Relaxed structures from a DFT study of a vacancy of Mo in free-standing monolayer MoSSe (Janus 2H)

They can include metastable forms and reference structures, such as a clean host or a free molecule. Learned potentials proposed many of the starting structures, and made any amorphous part.

A slab (Mo35S36Se36, charge -2), relaxed in HSE06:
107
Lattice="19.289 0 0 -9.6445 16.7047 0 0 0 19" pbc="T T F"
Se 6.416 1.861 7.787
Se 9.644 1.861 7.76
Se 12.873 1.861 7.787
Se 4.802 4.637 7.809
Se 14.487 4.637 7.81
Se 8.032 4.651 7.761
Se 11.257 4.651 7.761
Se 0 7.349 7.822
Se -3.197 7.388 7.785
Se 3.197 7.388 7.785
Se 6.429 7.433 7.765
Se 9.644 7.449 7.756
Se 12.86 7.433 7.765
Se -4.806 10.194 7.757
Se -1.598 10.17 7.763
Se 1.598 10.171 7.763
Se 4.806 10.194 7.756
Se 8.047 10.257 7.766
Se 11.241 10.257 7.766
Se -6.379 12.988 7.768
Se -3.19 12.977 7.754
Se 0 12.969 7.751
Se 3.19 12.977 7.753
Se 6.379 12.988 7.768
Se 9.644 13.138 7.844
Se -7.9 15.757 7.788
Se -4.786 15.785 7.794
Se -1.597 15.77 7.754
Se 1.597 15.77 7.754
Se 4.785 15.785 7.794
Se 7.899 15.758 7.785
Se 3.151 1.848 7.865
Se 16.138 1.848 7.865
Se -1.584 4.526 7.913
Se 1.583 4.526 7.912
Se -0.001 0.982 9.279
Mo 8.046 2.794 9.444
Mo 11.243 2.794 9.444
Mo 9.644 5.586 9.436
Mo -4.813 8.349 9.447
Mo 4.813 8.349 9.447
Mo 8.04 8.382 9.437
Mo 11.249 8.382 9.437
Mo -6.402 11.125 9.444
Mo -3.194 11.12 9.438
Mo 0 11.116 9.44
Mo 3.194 11.121 9.438
Mo 6.402 11.125 9.443
Mo -1.588 13.905 9.437
Mo 1.588 13.905 9.437
Mo 0 16.696 9.438
Mo 3.333 0.014 9.527
Mo 15.956 0.014 9.526
Mo 4.836 2.787 9.498
Mo 14.452 2.787 9.498
Mo -3.217 5.58 9.511
Mo 3.217 5.58 9.51
Mo 6.439 5.582 9.454
Mo 12.85 5.582 9.455
Mo -1.606 8.338 9.469
Mo 1.606 8.339 9.469
Mo 9.644 11.195 9.454
Mo -4.764 13.898 9.453
Mo 4.764 13.898 9.452
Mo -7.896 13.958 9.495
Mo 7.896 13.959 9.495
Mo -3.163 16.69 9.463
Mo 3.163 16.69 9.463
Mo 0 5.541 9.556
Mo 1.707 2.777 9.693
Mo 17.581 2.777 9.694
S 9.644 7.448 10.948
S 9.645 13.099 10.949
S 6.474 1.856 10.975
S 9.644 1.856 10.953
S 12.814 1.856 10.976
S 4.856 4.661 10.995
S 8.051 4.654 10.957
S 11.238 4.654 10.958
S 14.433 4.661 10.995
S -3.226 7.448 10.993
S 0 7.44 11.008
S 3.225 7.448 10.992
S 6.441 7.447 10.956
S 12.848 7.447 10.957
S -4.802 10.199 10.958
S -1.6 10.203 10.967
S 1.6 10.203 10.967
S 4.802 10.199 10.958
S 8.04 10.24 10.955
S 11.248 10.24 10.956
S -6.342 12.949 10.982
S 6.342 12.949 10.981
S -3.17 12.966 10.964
S 0 12.971 10.956
S 3.17 12.966 10.964
S -7.913 15.722 10.961
S -4.718 15.74 11.003
S 4.718 15.74 11.003
S 7.916 15.723 10.958
S -1.573 15.754 10.967
S 1.573 15.754 10.967
S 3.338 1.831 11.096
S 15.95 1.831 11.097
S -1.652 4.7 11.1
S 1.652 4.7 11.099
S 0 1.944 11.249

A slab (Mo35S36Se36, charge -2), relaxed in HSE06:
107
Lattice="19.289 0 0 -9.6445 16.7047 0 0 0 19" pbc="T T F"
Se 9.644 1.865 7.726
Se 8.024 4.641 7.731
Se 11.265 4.641 7.731
Se 6.424 7.417 7.727
Se 9.645 7.429 7.717
Se 12.865 7.417 7.727
Se -4.812 10.197 7.709
Se -1.601 10.188 7.716
Se 1.601 10.188 7.716
Se 4.812 10.197 7.709
Se 8.042 10.228 7.72
Se 11.247 10.228 7.72
Se -6.404 12.989 7.727
Se -3.199 12.982 7.705
Se 0 12.982 7.701
Se 3.199 12.982 7.704
Se 6.404 12.99 7.727
Se -4.797 15.778 7.748
Se -1.603 15.779 7.712
Se 1.602 15.779 7.712
Se 4.797 15.778 7.747
Se 6.388 1.864 7.759
Se 12.901 1.865 7.759
Se 4.784 4.621 7.787
Se 14.505 4.62 7.787
Se -3.201 7.402 7.751
Se 0 7.388 7.786
Se 3.201 7.403 7.75
Se 9.645 13.068 7.768
Se -7.943 15.766 7.766
Se 7.943 15.767 7.765
Se 3.081 1.843 7.897
Se 16.208 1.843 7.899
Se -1.565 4.588 7.875
Se 1.565 4.587 7.875
Se 0 0.988 9.403
Mo 8.035 2.786 9.412
Mo 11.253 2.786 9.412
Mo 6.428 5.572 9.423
Mo 9.644 5.573 9.402
Mo 12.861 5.572 9.424
Mo -4.818 8.358 9.407
Mo -1.61 8.367 9.431
Mo 1.61 8.367 9.431
Mo 4.817 8.358 9.407
Mo 8.038 8.361 9.397
Mo 11.251 8.361 9.397
Mo -6.404 11.12 9.398
Mo -3.2 11.129 9.391
Mo 0 11.133 9.392
Mo 3.199 11.129 9.391
Mo 6.404 11.12 9.397
Mo 9.645 11.159 9.407
Mo -7.966 13.91 9.441
Mo -4.772 13.897 9.407
Mo -1.593 13.91 9.388
Mo 1.593 13.91 9.388
Mo 4.772 13.898 9.406
Mo 7.967 13.909 9.44
Mo -3.175 16.692 9.423
Mo 0 16.698 9.397
Mo 3.174 16.692 9.422
Mo 4.813 2.777 9.481
Mo 14.476 2.776 9.481
Mo -3.213 5.603 9.485
Mo 0 5.602 9.54
Mo 3.213 5.603 9.485
Mo -6.34 16.629 9.505
Mo 6.34 16.627 9.505
Mo -1.639 2.911 9.703
Mo 1.64 2.91 9.702
S 6.459 1.847 10.947
S 12.83 1.847 10.947
S 9.644 1.851 10.916
S 8.046 4.646 10.924
S 11.243 4.645 10.924
S 6.437 7.441 10.92
S 9.644 7.435 10.91
S 12.852 7.44 10.92
S -4.806 10.209 10.916
S -1.603 10.229 10.924
S 1.603 10.23 10.924
S 4.806 10.21 10.915
S 8.034 10.219 10.909
S 11.255 10.219 10.91
S -6.368 12.947 10.93
S 6.368 12.948 10.929
S -3.177 12.97 10.917
S 0 12.984 10.908
S 3.177 12.97 10.917
S 9.645 13.026 10.926
S -7.92 15.709 10.936
S 7.92 15.711 10.935
S -1.576 15.755 10.921
S 1.576 15.755 10.921
S 4.844 4.656 10.968
S 14.445 4.656 10.969
S -3.232 7.48 10.957
S 0 7.502 10.98
S 3.232 7.48 10.957
S -4.713 15.718 10.967
S 4.712 15.718 10.967
S 3.275 1.805 11.057
S 16.014 1.803 11.057
S -1.653 4.8 11.115
S 1.653 4.799 11.114
S 0.001 2.095 11.299

A slab (Mo35S36Se36, charge +2), relaxed in HSE06:
107
Lattice="19.289 0 0 -9.6445 16.7047 0 0 0 19" pbc="T T F"
Se -4.812 10.184 7.74
Se 11.237 10.209 7.745
Se -6.411 12.977 7.726
Se -3.192 12.974 7.723
Se 0.009 12.982 7.745
Se -7.896 15.724 7.694
Se -4.763 15.775 7.736
Se -1.596 15.782 7.739
Se 6.412 1.87 7.761
Se 9.656 1.868 7.753
Se 12.909 1.871 7.81
Se 4.805 4.646 7.797
Se 8.037 4.646 7.754
Se 11.269 4.641 7.769
Se -3.205 7.389 7.808
Se 3.21 7.415 7.793
Se 6.431 7.427 7.761
Se 9.643 7.424 7.752
Se 12.864 7.408 7.765
Se -1.597 10.177 7.761
Se 1.607 10.187 7.769
Se 4.82 10.2 7.769
Se 8.036 10.219 7.772
Se 3.214 12.989 7.769
Se 6.391 12.965 7.794
Se 9.626 13.034 7.811
Se 1.622 15.785 7.762
Se 4.874 15.79 7.838
Se 3.101 1.889 7.861
Se 1.564 4.607 7.911
Se 14.499 4.612 7.856
Se -0.003 7.372 7.851
Se 8.011 15.725 7.905
Se 16.204 1.827 8.02
Se -1.581 4.571 7.96
Se -0.003 1.136 9.31
Mo 6.448 0.008 9.436
Mo 9.642 0.004 9.432
Mo 8.038 2.787 9.436
Mo 9.646 5.57 9.44
Mo 8.042 8.353 9.445
Mo 11.25 8.355 9.436
Mo -3.209 11.131 9.425
Mo -0.001 11.132 9.441
Mo 12.867 11.116 9.417
Mo -4.79 13.904 9.406
Mo -1.602 13.917 9.419
Mo 1.598 13.917 9.442
Mo -6.399 16.641 9.415
Mo 12.836 0.011 9.48
Mo 4.824 2.78 9.473
Mo 11.252 2.787 9.458
Mo 3.229 5.593 9.515
Mo 6.439 5.575 9.452
Mo 12.853 5.575 9.477
Mo -1.617 8.358 9.488
Mo 1.617 8.359 9.485
Mo 4.831 8.352 9.459
Mo 14.461 8.352 9.452
Mo 3.206 11.129 9.452
Mo 6.419 11.116 9.47
Mo 9.65 11.141 9.455
Mo -7.96 13.899 9.474
Mo 4.792 13.899 9.487
Mo 7.951 13.884 9.508
Mo 14.466 2.771 9.567
Mo -3.221 5.591 9.559
Mo 0.003 5.56 9.608
Mo 1.692 2.94 9.738
Mo 6.347 16.639 9.681
Mo -1.683 2.925 9.813
S -4.82 10.216 10.947
S -6.364 12.944 10.938
S -3.2 12.986 10.938
S -8.03 15.701 10.885
S -4.802 15.746 10.937
S -1.602 15.77 10.945
S 6.452 1.855 10.966
S 9.634 1.855 10.956
S 12.803 1.851 11.019
S 4.868 4.645 10.992
S 8.048 4.641 10.958
S 11.232 4.646 10.974
S 14.417 4.67 11.043
S 6.447 7.428 10.969
S 9.649 7.424 10.956
S 12.843 7.444 10.972
S -3.246 7.486 11.018
S 0.003 7.491 11.032
S 3.245 7.466 11.004
S -1.615 10.235 10.969
S 1.601 10.225 10.979
S 4.811 10.198 10.978
S 8.05 10.198 10.974
S 11.263 10.206 10.954
S 6.372 12.938 11.02
S -0.012 12.993 10.95
S 3.172 12.97 10.98
S 9.655 13.009 10.972
S 7.895 15.72 11.05
S 1.569 15.769 10.967
S 3.273 1.835 11.055
S 4.677 15.72 11.053
S 16.007 1.876 11.205
S -1.667 4.809 11.207
S 1.694 4.794 11.162
S 0.047 2.087 11.306

A slab (Mo35S36Se36, net moment 2 μB), relaxed in HSE06:
107
Lattice="19.289 0 0 -9.6445 16.7047 0 0 0 19" pbc="T T F"
Se 9.644 1.869 7.732
Se 8.028 4.644 7.737
Se 11.26 4.645 7.737
Se 6.429 7.419 7.733
Se 9.644 7.432 7.724
Se 12.859 7.42 7.733
Se -4.812 10.19 7.718
Se -1.601 10.182 7.721
Se 1.601 10.182 7.721
Se 4.811 10.19 7.717
Se 8.048 10.234 7.728
Se 11.242 10.235 7.729
Se -6.384 12.973 7.733
Se -3.193 12.98 7.712
Se 0 12.982 7.709
Se 3.192 12.98 7.711
Se 6.385 12.973 7.731
Se -1.602 15.784 7.723
Se 1.602 15.784 7.722
Se 6.395 1.871 7.768
Se 12.893 1.871 7.767
Se 4.795 4.625 7.79
Se 14.493 4.627 7.788
Se -3.205 7.395 7.756
Se 0 7.377 7.787
Se 3.204 7.394 7.756
Se 9.645 13.1 7.798
Se -7.907 15.734 7.766
Se 7.906 15.734 7.76
Se -4.795 15.78 7.763
Se 4.794 15.78 7.76
Se 3.111 1.839 7.899
Se 16.176 1.841 7.894
Se -1.574 4.567 7.879
Se 1.574 4.566 7.88
Mo 9.645 0.001 9.408
Se -0.001 0.992 9.372
Mo 8.04 2.79 9.423
Mo 11.249 2.791 9.422
Mo 6.433 5.575 9.432
Mo 9.644 5.578 9.411
Mo 12.856 5.575 9.432
Mo -4.821 8.351 9.415
Mo -1.61 8.355 9.435
Mo 1.61 8.355 9.435
Mo 4.821 8.351 9.414
Mo 8.04 8.367 9.406
Mo 11.248 8.367 9.406
Mo -6.409 11.116 9.408
Mo -3.2 11.125 9.399
Mo 0 11.129 9.399
Mo 3.2 11.125 9.398
Mo 6.409 11.116 9.406
Mo 9.644 11.173 9.419
Mo -4.77 13.893 9.416
Mo -1.592 13.912 9.398
Mo 1.593 13.912 9.397
Mo 4.771 13.893 9.414
Mo -3.178 16.7 9.433
Mo 3.179 16.701 9.432
Mo 4.819 2.788 9.493
Mo 14.469 2.788 9.49
Mo -3.222 5.588 9.488
Mo 0 5.582 9.539
Mo 3.222 5.587 9.49
Mo -7.915 13.927 9.46
Mo 7.915 13.928 9.459
Mo -6.332 16.655 9.524
Mo 6.333 16.656 9.517
Mo -1.654 2.888 9.709
Mo 1.653 2.888 9.712
S 9.645 1.856 10.931
S 11.239 4.65 10.936
S 8.05 4.65 10.936
S 6.441 7.443 10.93
S 9.644 7.438 10.921
S 12.847 7.443 10.93
S -4.806 10.201 10.923
S -1.602 10.22 10.929
S 1.603 10.22 10.929
S 4.806 10.202 10.922
S 8.041 10.223 10.924
S 11.247 10.222 10.924
S -6.348 12.935 10.945
S 6.348 12.935 10.942
S -3.172 12.967 10.926
S 0.001 12.982 10.916
S 3.173 12.967 10.925
S 9.644 13.064 10.922
S -1.576 15.76 10.931
S 1.578 15.76 10.93
S 6.464 1.856 10.96
S 12.825 1.856 10.959
S 4.853 4.664 10.984
S 14.435 4.663 10.982
S -3.232 7.468 10.961
S 0 7.486 10.981
S 3.232 7.468 10.962
S -7.883 15.679 10.991
S -4.712 15.721 10.973
S 4.715 15.722 10.97
S 7.888 15.68 10.985
S 3.291 1.806 11.079
S 15.998 1.806 11.075
S -1.656 4.782 11.111
S 1.655 4.783 11.112
S -0.001 2.076 11.291

A slab (Mo35S36Se36, charge +2, net moment 2 μB), relaxed in rev-vdW-DF2:
107
Lattice="19.416 0 0 -9.708 16.8147 0 0 0 19" pbc="T T F"
Se -3.241 7.465 7.846
Se 0 7.468 7.842
Se 3.242 7.466 7.846
Se -4.861 10.272 7.843
Se -1.621 10.273 7.832
Se 1.622 10.273 7.833
Se 4.863 10.274 7.845
Se -3.237 13.079 7.837
Se 0.001 13.082 7.832
Se 3.24 13.08 7.84
Se -1.619 15.889 7.843
Se 1.622 15.889 7.844
Se 3.211 1.857 7.93
Se 6.462 1.877 7.868
Se 9.709 1.878 7.85
Se 12.955 1.877 7.87
Se 16.206 1.855 7.936
Se -1.615 4.657 7.879
Se 1.615 4.659 7.879
Se 4.855 4.659 7.87
Se 8.09 4.672 7.854
Se 11.326 4.671 7.854
Se 14.561 4.657 7.871
Se 6.48 7.469 7.852
Se 9.708 7.472 7.854
Se 12.936 7.468 7.851
Se 8.101 10.281 7.869
Se 11.314 10.28 7.867
Se -6.478 13.082 7.87
Se 6.479 13.085 7.874
Se 9.707 13.105 7.926
Se -8.107 15.89 7.949
Se -4.862 15.885 7.87
Se 4.866 15.885 7.876
Se 0.001 1.819 7.983
Se 8.123 15.899 7.969
Mo -1.619 8.409 9.548
Mo 1.619 8.409 9.548
Mo -3.235 11.208 9.545
Mo 0 11.21 9.538
Mo 3.236 11.208 9.547
Mo -1.616 14.013 9.545
Mo 1.616 14.013 9.546
Mo 6.485 0.008 9.568
Mo 9.708 0.004 9.553
Mo 12.932 0.008 9.571
Mo 4.851 2.8 9.599
Mo 8.092 2.806 9.566
Mo 11.325 2.806 9.567
Mo 14.565 2.801 9.601
Mo 0 5.62 9.572
Mo 3.248 5.611 9.573
Mo 6.475 5.605 9.568
Mo 9.708 5.605 9.563
Mo 12.941 5.605 9.568
Mo 16.168 5.611 9.573
Mo 4.858 8.405 9.555
Mo 8.092 8.405 9.567
Mo 11.324 8.405 9.566
Mo 14.559 8.405 9.554
Mo 6.473 11.196 9.571
Mo 9.709 11.214 9.596
Mo 12.944 11.195 9.568
Mo -8.055 14.003 9.639
Mo -4.841 14.005 9.564
Mo 4.841 14.005 9.568
Mo 8.057 14.004 9.644
Mo -6.446 16.79 9.642
Mo -1.609 2.837 9.655
Mo 1.609 2.836 9.651
Mo 6.446 16.79 9.651
S -0.001 1.915 11.122
S 6.491 1.869 11.115
S 9.708 1.868 11.098
S 12.925 1.87 11.117
S -1.626 4.734 11.13
S 1.626 4.731 11.129
S 4.865 4.685 11.117
S 8.095 4.673 11.102
S 11.321 4.674 11.102
S 14.551 4.686 11.118
S -3.238 7.489 11.094
S 0 7.497 11.093
S 3.238 7.489 11.094
S 6.473 7.474 11.099
S 9.708 7.468 11.102
S 12.944 7.474 11.098
S -4.842 10.268 11.091
S -1.614 10.279 11.078
S 1.614 10.279 11.079
S 4.842 10.268 11.093
S 8.084 10.26 11.116
S 11.334 10.26 11.115
S -6.425 13.043 11.119
S 6.425 13.043 11.124
S -3.217 13.067 11.089
S 0 13.074 11.077
S 3.216 13.067 11.091
S -8.068 15.869 11.089
S -4.798 15.857 11.12
S -1.604 15.874 11.091
S 1.604 15.874 11.092
S 4.796 15.856 11.126
S 8.057 15.864 11.108
S 3.241 1.869 11.163
S 16.174 1.871 11.168
S 9.709 13.076 11.159

A slab (Mo35S36Se36, charge +1, net moment 1 μB), relaxed in rev-vdW-DF2:
107
Lattice="19.416 0 0 -9.708 16.8147 0 0 0 19" pbc="T T F"
Se -1.63 10.269 7.841
Se 1.609 10.263 7.834
Se 4.85 10.263 7.834
Se -0.015 13.077 7.834
Se 3.222 13.07 7.824
Se 6.463 13.063 7.849
Se 8.004 15.832 7.782
Se 1.605 15.883 7.834
Se 4.836 15.881 7.849
Se 6.459 1.878 7.886
Se 9.708 1.878 7.853
Se 12.957 1.875 7.856
Se 16.223 1.853 7.909
Se -1.598 4.631 7.901
Se 1.617 4.628 7.911
Se 4.856 4.655 7.886
Se 8.093 4.673 7.86
Se 11.331 4.674 7.853
Se 14.573 4.658 7.867
Se -3.237 7.459 7.853
Se -0.002 7.453 7.855
Se 3.235 7.455 7.853
Se 6.48 7.469 7.853
Se 9.713 7.477 7.853
Se 12.942 7.472 7.854
Se -4.867 10.282 7.853
Se 8.102 10.284 7.855
Se 11.321 10.292 7.867
Se -6.496 13.116 7.901
Se -3.254 13.087 7.855
Se 9.716 13.124 7.909
Se -4.89 15.901 7.911
Se -1.634 15.889 7.853
Se 3.214 1.856 7.968
Se 0.023 1.715 8.066
Se -8.209 15.977 8.065
Mo -0.006 11.206 9.541
Mo 3.227 11.204 9.537
Mo 1.609 14.008 9.537
Mo 4.828 13.998 9.539
Mo 6.486 0.01 9.588
Mo 9.706 0.001 9.554
Mo 12.921 0.001 9.552
Mo 4.863 2.808 9.625
Mo 8.099 2.809 9.573
Mo 11.332 2.805 9.56
Mo 14.574 2.792 9.583
Mo 0.004 5.61 9.592
Mo 3.251 5.612 9.588
Mo 6.482 5.61 9.573
Mo 9.715 5.609 9.562
Mo 12.948 5.603 9.565
Mo 16.177 5.601 9.577
Mo -4.855 8.407 9.558
Mo -1.62 8.404 9.555
Mo 1.616 8.404 9.554
Mo 4.854 8.406 9.553
Mo 8.096 8.412 9.56
Mo 11.326 8.412 9.565
Mo -3.24 11.21 9.555
Mo 6.461 11.19 9.551
Mo 9.705 11.227 9.582
Mo 12.939 11.21 9.576
Mo -4.847 14.013 9.592
Mo -1.622 14.012 9.554
Mo 8.051 14.029 9.586
Mo 6.466 16.773 9.587
Mo -1.588 2.79 9.66
Mo 1.626 2.825 9.707
Mo -8.085 14.045 9.66
Mo -6.447 16.81 9.707
S 8.081 15.876 11.027
S 16.18 1.839 11.138
S 6.507 1.874 11.131
S 9.721 1.867 11.095
S 12.939 1.862 11.1
S -1.622 4.703 11.134
S 4.876 4.699 11.131
S 8.105 4.68 11.104
S 11.329 4.672 11.097
S 14.558 4.67 11.11
S -3.238 7.48 11.096
S -0.002 7.494 11.102
S 3.239 7.494 11.099
S 6.477 7.485 11.095
S 9.711 7.476 11.097
S 12.945 7.474 11.096
S -4.849 10.27 11.096
S -1.618 10.276 11.083
S 1.613 10.279 11.078
S 4.838 10.273 11.082
S 8.082 10.275 11.1
S 11.323 10.273 11.109
S -6.446 13.059 11.134
S -3.219 13.066 11.102
S 0 13.072 11.078
S 3.217 13.067 11.075
S 6.431 13.053 11.081
S 9.683 13.094 11.137
S -1.598 15.873 11.1
S 1.607 15.869 11.083
S 4.811 15.858 11.081
S 3.273 1.889 11.213
S 0.039 1.958 11.218
S 1.636 4.744 11.154
S -7.992 15.869 11.218
S -4.781 15.86 11.154

A slab (Mo35S36Se36), relaxed in rev-vdW-DF2:
107
Lattice="19.416 0 0 -9.708 16.8147 0 0 0 19" pbc="T T F"
Se 6.428 1.879 7.69
Se 9.707 1.878 7.661
Se 12.987 1.879 7.69
Se 4.823 4.66 7.703
Se 8.08 4.677 7.663
Se 11.336 4.677 7.663
Se 14.592 4.66 7.704
Se -3.22 7.449 7.695
Se 0 7.422 7.739
Se 3.219 7.45 7.695
Se 6.469 7.477 7.67
Se 9.708 7.487 7.664
Se 12.946 7.477 7.67
Se -4.844 10.264 7.67
Se -1.612 10.252 7.676
Se 1.611 10.253 7.676
Se 4.844 10.265 7.67
Se 8.101 10.307 7.685
Se 11.315 10.307 7.685
Se -6.442 13.068 7.695
Se -3.225 13.073 7.667
Se 0 13.068 7.662
Se 3.225 13.074 7.667
Se 6.442 13.069 7.695
Se -4.867 15.896 7.715
Se -1.621 15.885 7.661
Se 1.621 15.885 7.662
Se 4.867 15.897 7.716
Se 3.096 1.863 7.819
Se 16.318 1.864 7.819
Se -1.561 4.605 7.785
Se 1.56 4.607 7.784
Se 9.707 13.178 7.774
Se -8.024 15.856 7.763
Se 8.025 15.859 7.765
Mo 6.495 0.001 9.39
Mo 9.708 0.002 9.365
Mo 12.92 0.002 9.391
Mo 4.833 2.816 9.428
Mo 8.085 2.81 9.37
Mo 11.33 2.81 9.37
Mo 14.581 2.816 9.429
Mo -3.233 5.61 9.432
Mo 3.232 5.61 9.431
Mo 6.469 5.611 9.381
Mo 9.707 5.612 9.365
Mo 12.946 5.611 9.382
Mo -4.849 8.402 9.382
Mo -1.62 8.405 9.408
Mo 1.619 8.405 9.408
Mo 4.849 8.402 9.381
Mo 8.091 8.418 9.375
Mo 11.324 8.418 9.375
Mo -6.452 11.189 9.39
Mo -3.223 11.201 9.377
Mo 0 11.203 9.378
Mo 3.223 11.202 9.377
Mo 6.452 11.189 9.389
Mo 9.707 11.238 9.409
Mo -4.816 13.994 9.395
Mo -1.607 14.01 9.37
Mo 1.607 14.01 9.37
Mo 4.816 13.995 9.395
Se -0.002 0.825 9.515
Mo 0 5.591 9.502
Mo -7.975 14.018 9.459
Mo 7.975 14.019 9.461
Mo -6.416 16.804 9.498
Mo 6.417 16.806 9.499
Mo -1.558 2.9 9.609
Mo 1.555 2.902 9.607
S 6.486 1.879 10.922
S 9.707 1.875 10.896
S 12.928 1.879 10.922
S 4.876 4.688 10.945
S 8.097 4.677 10.902
S 11.318 4.678 10.903
S 14.539 4.688 10.946
S -3.251 7.495 10.94
S 3.251 7.495 10.94
S 6.479 7.481 10.911
S 9.707 7.477 10.903
S 12.936 7.481 10.911
S -4.835 10.261 10.916
S -1.614 10.284 10.923
S 1.614 10.284 10.923
S 4.835 10.261 10.916
S 8.089 10.277 10.923
S 11.327 10.277 10.923
S -3.198 13.062 10.919
S 0 13.075 10.907
S 3.198 13.062 10.919
S 9.708 13.134 10.939
S -1.595 15.877 10.91
S 1.594 15.877 10.91
S 3.258 1.875 11.021
S 16.155 1.877 11.023
S 0 7.513 10.97
S -6.387 13.018 10.95
S 6.387 13.018 10.951
S -7.943 15.786 11.008
S 7.945 15.787 11.008
S -4.767 15.852 10.954
S 4.767 15.853 10.954
S -1.675 4.758 11.076
S 1.674 4.758 11.076
S 0 2.141 11.339

A slab (Mo35S36Se36, charge -1, net moment 1 μB), relaxed in rev-vdW-DF2:
107
Lattice="19.416 0 0 -9.708 16.8147 0 0 0 19" pbc="T T F"
Se 6.443 1.877 7.731
Se 9.708 1.876 7.702
Se 12.972 1.877 7.73
Se 8.081 4.678 7.705
Se 11.334 4.678 7.705
Se -3.219 7.442 7.73
Se 3.219 7.442 7.73
Se 6.469 7.476 7.708
Se 9.708 7.489 7.7
Se 12.947 7.476 7.708
Se -1.61 10.246 7.705
Se 1.61 10.246 7.705
Se -4.841 10.263 7.699
Se 4.841 10.263 7.699
Se 8.099 10.31 7.709
Se 11.317 10.31 7.71
Se -6.436 13.073 7.716
Se -3.219 13.068 7.695
Se 0 13.062 7.692
Se 3.219 13.068 7.695
Se 6.436 13.073 7.715
Se -4.839 15.892 7.74
Se -1.614 15.88 7.695
Se 1.614 15.88 7.695
Se 4.839 15.892 7.739
Se 3.136 1.859 7.835
Se 16.279 1.86 7.833
Se 4.826 4.663 7.753
Se 14.59 4.663 7.752
Se 0 7.411 7.768
Se 9.708 13.186 7.781
Se -7.991 15.868 7.756
Se 7.99 15.868 7.752
Se -1.581 4.578 7.852
Se 1.581 4.578 7.851
Se -0.001 0.909 9.37
Mo 8.092 2.81 9.412
Mo 11.324 2.81 9.411
Mo 6.475 5.614 9.423
Mo 9.708 5.617 9.404
Mo 12.941 5.614 9.423
Mo -4.847 8.405 9.415
Mo -1.618 8.402 9.438
Mo 1.618 8.402 9.438
Mo 4.847 8.405 9.415
Mo 8.092 8.426 9.406
Mo 11.324 8.426 9.406
Mo -6.449 11.194 9.413
Mo -3.22 11.199 9.405
Mo 0 11.198 9.406
Mo 3.22 11.199 9.405
Mo 6.45 11.195 9.412
Mo 9.708 11.25 9.425
Mo -4.807 13.993 9.42
Mo -1.604 14.004 9.402
Mo 1.604 14.004 9.401
Mo 4.807 13.994 9.419
Mo -3.196 16.808 9.428
Mo 0 16.81 9.403
Mo 3.196 16.808 9.428
Mo 4.852 2.806 9.469
Mo 14.564 2.806 9.469
Mo -3.236 5.618 9.479
Mo 0 5.593 9.533
Mo 3.236 5.619 9.479
Mo -7.98 14.035 9.464
Mo 7.981 14.036 9.464
Mo -6.387 16.804 9.512
Mo 6.386 16.805 9.51
Mo 1.662 2.844 9.67
Mo 17.753 2.843 9.67
S 9.708 1.868 10.937
S 8.101 4.68 10.944
S 11.315 4.68 10.944
S 6.481 7.49 10.944
S 9.708 7.487 10.936
S 12.935 7.49 10.944
S -4.836 10.268 10.944
S 4.836 10.269 10.944
S 8.091 10.293 10.944
S 11.325 10.293 10.945
S -3.197 13.057 10.948
S 0 13.066 10.939
S 3.197 13.058 10.947
S 9.708 13.151 10.947
S -1.588 15.865 10.948
S 1.588 15.865 10.948
S 6.505 1.87 10.963
S 12.911 1.87 10.962
S 4.882 4.689 10.985
S 14.534 4.689 10.984
S -3.249 7.503 10.978
S 0 7.508 10.999
S 3.249 7.503 10.978
S -1.613 10.281 10.952
S 1.613 10.281 10.952
S -6.397 13.032 10.965
S 6.397 13.032 10.964
S -7.967 15.819 10.978
S -4.756 15.843 10.987
S 4.757 15.844 10.986
S 7.97 15.82 10.973
S 3.317 1.851 11.081
S 16.097 1.851 11.08
S -1.664 4.757 11.104
S 1.664 4.758 11.104
S 0 2.06 11.308
